Relaxed surfaces of CaZn2AlSi (I4mm)

Miller indices refer to the conventional cell with roughly a = 4.2 Å, c = 10.8 Å. A slab's termination, or an adsorbate's site, needn't be the most stable one. Unless it was free, the lattice is the bulk crystal's, which may come from another functional.

A (112) slab with C added as an adsorbate (3 Al, 1 C, 3 Ca, 3 Si and 6 Zn atoms), relaxed in RPBE with the first 9 atoms held:
16
Lattice="5.98 0 0 0 6.2503 0 0 0 21.4563" pbc="T T F"
Si 0 3.204 6.21
Ca 2.99 2.15 6.736
Zn 1.5 5.08 6.879
Zn 4.48 5.08 6.879
Al 0 0.965 7.278
Si 2.99 4.485 8.886
Ca 0 3.459 9.445
Zn 1.495 0.246 9.492
Zn 4.485 0.246 9.492
Al 2.934 2.352 10.31
Si 0.03 5.642 11.564
Ca 3.13 5.133 11.916
Zn 1.187 1.235 12.318
C 2.517 2.751 12.376
Zn 4.521 2.305 12.561
Al 0.707 3.623 12.773

A (112) slab with C added as an adsorbate (3 Al, 1 C, 3 Ca, 3 Si and 6 Zn atoms), relaxed in RPBE with the first 9 atoms held:
16
Lattice="5.98 0 0 0 6.2503 0 0 0 21.4563" pbc="T T F"
Al 0 3.695 6.172
Zn 1.523 1.698 6.79
Zn 4.457 1.698 6.79
Ca 2.99 4.865 6.935
Si 0 5.926 7.26
Al 2.99 2.31 8.886
Zn 1.495 0.246 9.464
Zn 4.485 0.246 9.464
Ca 0 3.459 9.512
Si 2.99 4.521 10.005
Al 5.979 0.913 11.525
Ca 2.995 2.353 12.195
C 5.973 2.703 12.163
Zn 1.766 5.465 12.189
Zn 4.208 5.468 12.196
Si 5.977 4.054 13.268

A (112) slab (3 Al, 3 Ca, 3 Si and 6 Zn atoms), relaxed in RPBE with the first 9 atoms held:
15
Lattice="5.98 0 0 0 6.2503 0 0 0 21.4563" pbc="T T F"
Si 0 3.204 6.21
Ca 2.99 2.15 6.736
Zn 1.5 5.08 6.879
Zn 4.48 5.08 6.879
Al 0 0.965 7.278
Si 2.99 4.485 8.886
Ca 0 3.459 9.445
Zn 1.495 0.246 9.492
Zn 4.485 0.246 9.492
Al 2.989 2.298 10.057
Si 0.001 5.906 11.691
Ca 2.989 4.843 12.014
Zn 1.497 1.706 12.129
Zn 4.485 1.706 12.125
Al 0 3.694 12.826
